Relaxed structures from a DFT study of CH3C(CH2)OH adsorbed on Al/Rh-terminated RhAl(110)

They can include metastable forms and reference structures, such as a clean host or a free molecule. Learned potentials proposed many of the starting structures, and made any amorphous part.

A slab (Al32C3H6ORh32), relaxed in rev-vdW-DF2 with the first 32 atoms held:
74
Lattice="10.3569 0 0 -3.4523 9.7646 0 0 0 25" pbc="T T F"
Rh 0.863 1.221 6
Al 3.452 1.221 6
Rh 6.042 1.221 6
Al 8.631 1.221 6
Al 0 3.662 6
Rh 2.589 3.662 6
Al 5.178 3.662 6
Rh 7.768 3.662 6
Rh -0.863 6.103 6
Al 1.726 6.103 6
Rh 4.315 6.103 6
Al 6.905 6.103 6
Al -1.726 8.544 6
Rh 0.863 8.544 6
Al 3.452 8.544 6
Rh 6.042 8.544 6
Al 0 0 8.114
Rh 2.589 0 8.114
Al 5.178 0 8.114
Rh 7.768 0 8.114
Rh -0.863 2.441 8.114
Al 1.726 2.441 8.114
Rh 4.315 2.441 8.114
Al 6.905 2.441 8.114
Al -1.726 4.882 8.114
Rh 0.863 4.882 8.114
Al 3.452 4.882 8.114
Rh 6.042 4.882 8.114
Rh -2.589 7.324 8.114
Al 0 7.324 8.114
Rh 2.589 7.324 8.114
Al 5.179 7.324 8.114
Rh 0.867 1.22 10.182
Al 8.631 1.218 10.245
Rh 6.012 1.252 10.223
Rh 2.621 3.638 10.208
Al 0 3.666 10.236
Rh 7.763 3.656 10.194
Rh -0.867 6.105 10.181
Al 1.72 6.104 10.244
Rh 4.313 6.103 10.182
Al 6.912 6.112 10.243
Al -1.73 8.542 10.246
Rh 0.858 8.544 10.179
Al 3.453 8.542 10.236
Rh 6.046 8.542 10.176
Al 3.448 1.222 10.273
Al 5.183 3.663 10.268
Rh -0.855 2.447 12.242
Rh 0.857 4.876 12.237
Rh 6.06 4.912 12.232
Rh 4.308 9.758 12.232
Rh -2.588 7.334 12.26
Rh 2.588 7.325 12.252
Al 1.727 9.738 12.342
Rh -0.878 9.753 12.255
Al 1.702 2.435 12.407
Al -1.715 4.898 12.446
Al 3.411 4.916 12.372
Al -0.005 7.305 12.449
Al 5.182 7.347 12.447
Al 6.884 9.76 12.448
Rh 4.328 2.485 12.46
Al 6.967 2.453 12.51
C 5.035 2.102 14.514
O 6.487 2.201 14.54
C 4.394 3.368 14.487
H 6.867 1.295 14.648
H 5.028 4.253 14.619
H 3.41 3.443 14.957
H 4.955 0.003 15.11
H 3.439 0.905 15.314
C 4.532 0.982 15.388
H 4.814 1.19 16.436

A slab (Al32C3H6ORh32), relaxed in rev-vdW-DF2 with the first 32 atoms held:
74
Lattice="10.3569 0 0 -3.4523 9.7646 0 0 0 25" pbc="T T F"
Rh 0.863 1.221 6
Al 3.452 1.221 6
Rh 6.042 1.221 6
Al 8.631 1.221 6
Al 0 3.662 6
Rh 2.589 3.662 6
Al 5.178 3.662 6
Rh 7.768 3.662 6
Rh -0.863 6.103 6
Al 1.726 6.103 6
Rh 4.315 6.103 6
Al 6.905 6.103 6
Al -1.726 8.544 6
Rh 0.863 8.544 6
Al 3.452 8.544 6
Rh 6.042 8.544 6
Al 0 0 8.114
Rh 2.589 0 8.114
Al 5.178 0 8.114
Rh 7.768 0 8.114
Rh -0.863 2.441 8.114
Al 1.726 2.441 8.114
Rh 4.315 2.441 8.114
Al 6.905 2.441 8.114
Al -1.726 4.882 8.114
Rh 0.863 4.882 8.114
Al 3.452 4.882 8.114
Rh 6.042 4.882 8.114
Rh -2.589 7.324 8.114
Al 0 7.324 8.114
Rh 2.589 7.324 8.114
Al 5.179 7.324 8.114
Al 3.452 1.218 10.245
Rh 6.045 1.22 10.182
Rh 0.833 1.252 10.223
Rh 7.8 3.638 10.208
Rh 2.585 3.656 10.194
Al 5.178 3.666 10.237
Rh -0.865 6.103 10.182
Al 1.734 6.112 10.243
Rh 4.312 6.105 10.181
Al 6.898 6.104 10.244
Al -1.725 8.542 10.236
Rh 0.867 8.542 10.176
Al 3.448 8.541 10.246
Rh 6.037 8.544 10.179
Al 8.626 1.222 10.272
Al 0.004 3.663 10.268
Rh 4.323 2.447 12.242
Rh 0.882 4.912 12.232
Rh 6.036 4.876 12.237
Rh -0.87 9.758 12.231
Rh -2.59 7.325 12.252
Rh 2.59 7.334 12.26
Al 6.906 9.737 12.341
Rh 4.3 9.753 12.255
Al 6.88 2.435 12.406
Al 3.464 4.898 12.446
Al 8.59 4.915 12.372
Al 0.003 7.347 12.447
Al 5.174 7.305 12.449
Al 1.706 9.76 12.448
Rh -0.85 2.483 12.46
Al 1.788 2.453 12.511
C -0.142 2.097 14.512
O 1.31 2.205 14.54
C -0.79 3.36 14.489
H -0.159 4.247 14.623
H 1.695 1.301 14.653
H 8.585 3.429 14.962
H 6.694 9.76 15.104
H 8.625 0.89 15.306
C 9.717 0.972 15.382
H -0.364 1.179 16.432

A slab (Al32C3H6ORh32), relaxed in rev-vdW-DF2 with the first 32 atoms held:
74
Lattice="10.3569 0 0 -3.4523 9.7646 0 0 0 25" pbc="T T F"
Rh 0.863 1.221 6
Al 3.452 1.221 6
Rh 6.042 1.221 6
Al 8.631 1.221 6
Al 0 3.662 6
Rh 2.589 3.662 6
Al 5.178 3.662 6
Rh 7.768 3.662 6
Rh -0.863 6.103 6
Al 1.726 6.103 6
Rh 4.315 6.103 6
Al 6.905 6.103 6
Al -1.726 8.544 6
Rh 0.863 8.544 6
Al 3.452 8.544 6
Rh 6.042 8.544 6
Al 0 0 8.114
Rh 2.589 0 8.114
Al 5.178 0 8.114
Rh 7.768 0 8.114
Rh -0.863 2.441 8.114
Al 1.726 2.441 8.114
Rh 4.315 2.441 8.114
Al 6.905 2.441 8.114
Al -1.726 4.882 8.114
Rh 0.863 4.882 8.114
Al 3.452 4.882 8.114
Rh 6.042 4.882 8.114
Rh -2.589 7.324 8.114
Al 0 7.324 8.114
Rh 2.589 7.324 8.114
Al 5.179 7.324 8.114
Rh 0.896 1.188 10.228
Rh 6.038 1.223 10.181
Al 8.63 1.222 10.242
Al -0.001 3.663 10.235
Rh 2.595 3.66 10.18
Al 5.183 3.666 10.248
Rh 7.765 3.664 10.178
Rh -0.861 6.103 10.177
Al 1.732 6.103 10.24
Rh 4.319 6.1 10.182
Al 6.895 6.091 10.236
Al 3.455 8.539 10.236
Rh 0.83 8.57 10.208
Rh 6.046 8.553 10.196
Al 3.457 1.222 10.272
Al -1.732 8.543 10.276
Rh -0.856 2.446 12.227
Rh 0.866 4.884 12.246
Rh 2.588 7.328 12.234
Rh 7.742 7.279 12.229
Rh 4.308 9.76 12.242
Al 1.724 2.47 12.346
Rh 4.329 2.458 12.257
Rh 6.043 4.877 12.262
Al 5.209 0.004 12.387
Al 6.921 2.45 12.443
Al 0.022 7.29 12.366
Al 5.164 7.308 12.447
Al 10.295 0.012 12.537
Al 3.459 4.902 12.455
Al 8.628 4.869 12.455
Rh -0.866 9.735 12.455
C 1.844 0.25 14.511
C -0.583 9.037 14.536
H -2.996 8.565 14.611
O -2.991 9.554 14.563
H -0.854 7.995 14.746
H 1.222 2.285 14.968
H 0.376 9.334 14.969
H 2.964 1.949 15.21
C 1.953 1.529 15.299
H 1.739 1.31 16.36

A slab (Al32C3H6ORh32), relaxed in rev-vdW-DF2 with the first 32 atoms held:
74
Lattice="10.3569 0 0 -3.4523 9.7646 0 0 0 25" pbc="T T F"
Rh 0.863 1.221 6
Al 3.452 1.221 6
Rh 6.042 1.221 6
Al 8.631 1.221 6
Al 0 3.662 6
Rh 2.589 3.662 6
Al 5.178 3.662 6
Rh 7.768 3.662 6
Rh -0.863 6.103 6
Al 1.726 6.103 6
Rh 4.315 6.103 6
Al 6.905 6.103 6
Al -1.726 8.544 6
Rh 0.863 8.544 6
Al 3.452 8.544 6
Rh 6.042 8.544 6
Al 0 0 8.114
Rh 2.589 0 8.114
Al 5.178 0 8.114
Rh 7.768 0 8.114
Rh -0.863 2.441 8.114
Al 1.726 2.441 8.114
Rh 4.315 2.441 8.114
Al 6.905 2.441 8.114
Al -1.726 4.882 8.114
Rh 0.863 4.882 8.114
Al 3.452 4.882 8.114
Rh 6.042 4.882 8.114
Rh -2.589 7.324 8.114
Al 0 7.324 8.114
Rh 2.589 7.324 8.114
Al 5.179 7.324 8.114
Rh 0.896 1.195 10.208
Rh 6.037 1.212 10.196
Al 8.628 1.226 10.236
Al -0.006 3.662 10.24
Rh 2.587 3.662 10.177
Al 5.189 3.674 10.236
Rh 7.764 3.665 10.182
Rh -0.868 6.105 10.181
Al 1.728 6.101 10.235
Rh 4.318 6.101 10.178
Al 6.9 6.099 10.248
Al 3.453 8.543 10.242
Rh 6.046 8.541 10.181
Rh 0.831 8.577 10.228
Al 3.459 1.222 10.276
Al -1.73 8.543 10.273
Rh 7.776 0.005 12.242
Rh -0.862 2.437 12.234
Rh 4.342 2.486 12.229
Rh 0.86 4.881 12.246
Rh 2.583 7.319 12.226
Rh 6.04 4.888 12.262
Al 0.003 7.295 12.347
Rh 7.755 7.307 12.258
Al 1.704 2.475 12.365
Al 6.92 2.457 12.447
Al 5.162 7.314 12.443
Al 6.875 9.761 12.387
Rh 2.594 0.031 12.455
Al 3.455 4.895 12.455
Al 8.624 4.862 12.456
Al 1.788 9.752 12.536
C 2.314 0.736 14.535
C -0.116 9.518 14.511
O 4.721 0.209 14.562
H 4.731 1.198 14.612
H 2.591 1.776 14.743
H 1.355 0.444 14.968
H 0.5 7.483 14.969
H -1.241 7.823 15.209
C -0.229 8.24 15.299
H -0.017 8.459 16.36

A slab (Al32C3H6ORh32), relaxed in rev-vdW-DF2 with the first 32 atoms held:
74
Lattice="10.3569 0 0 -3.4523 9.7646 0 0 0 25" pbc="T T F"
Rh 0.863 1.221 6
Al 3.452 1.221 6
Rh 6.042 1.221 6
Al 8.631 1.221 6
Al 0 3.662 6
Rh 2.589 3.662 6
Al 5.178 3.662 6
Rh 7.768 3.662 6
Rh -0.863 6.103 6
Al 1.726 6.103 6
Rh 4.315 6.103 6
Al 6.905 6.103 6
Al -1.726 8.544 6
Rh 0.863 8.544 6
Al 3.452 8.544 6
Rh 6.042 8.544 6
Al 0 0 8.114
Rh 2.589 0 8.114
Al 5.178 0 8.114
Rh 7.768 0 8.114
Rh -0.863 2.441 8.114
Al 1.726 2.441 8.114
Rh 4.315 2.441 8.114
Al 6.905 2.441 8.114
Al -1.726 4.882 8.114
Rh 0.863 4.882 8.114
Al 3.452 4.882 8.114
Rh 6.042 4.882 8.114
Rh -2.589 7.324 8.114
Al 0 7.324 8.114
Rh 2.589 7.324 8.114
Al 5.179 7.324 8.114
Rh 0.862 1.223 10.177
Rh 5.999 1.24 10.228
Al 8.632 1.22 10.235
Rh 2.624 3.64 10.207
Al -0.003 3.667 10.24
Rh 7.764 3.666 10.181
Rh -0.868 6.105 10.182
Al 1.72 6.104 10.236
Rh 4.319 6.1 10.181
Al 6.907 6.109 10.248
Al -1.734 8.53 10.236
Al 3.454 8.544 10.243
Rh 6.044 8.542 10.178
Rh 0.87 8.551 10.196
Al 3.452 1.214 10.275
Al 5.177 3.666 10.273
Rh 7.77 0.008 12.227
Rh -0.864 2.444 12.246
Rh 0.867 4.883 12.233
Rh 2.587 7.315 12.242
Rh -0.897 9.724 12.229
Al 6.931 2.448 12.348
Rh 6.052 4.9 12.258
Rh 7.761 7.323 12.262
Al 1.685 2.452 12.365
Al 3.445 4.913 12.387
Al -0.01 7.304 12.447
Al 5.181 7.342 12.442
Rh 4.283 2.426 12.454
Al -1.71 4.895 12.456
Al 1.759 9.711 12.537
Al 6.893 9.758 12.455
C 4.785 1.82 14.509
C 3.514 2.447 14.53
H 3.899 0.016 14.605
O 4.826 0.361 14.559
H 2.629 1.832 14.736
H 6.906 1.929 14.976
H 3.461 3.447 14.966
H 5.994 3.451 15.216
C 5.945 2.357 15.303
H 5.808 2.082 16.364
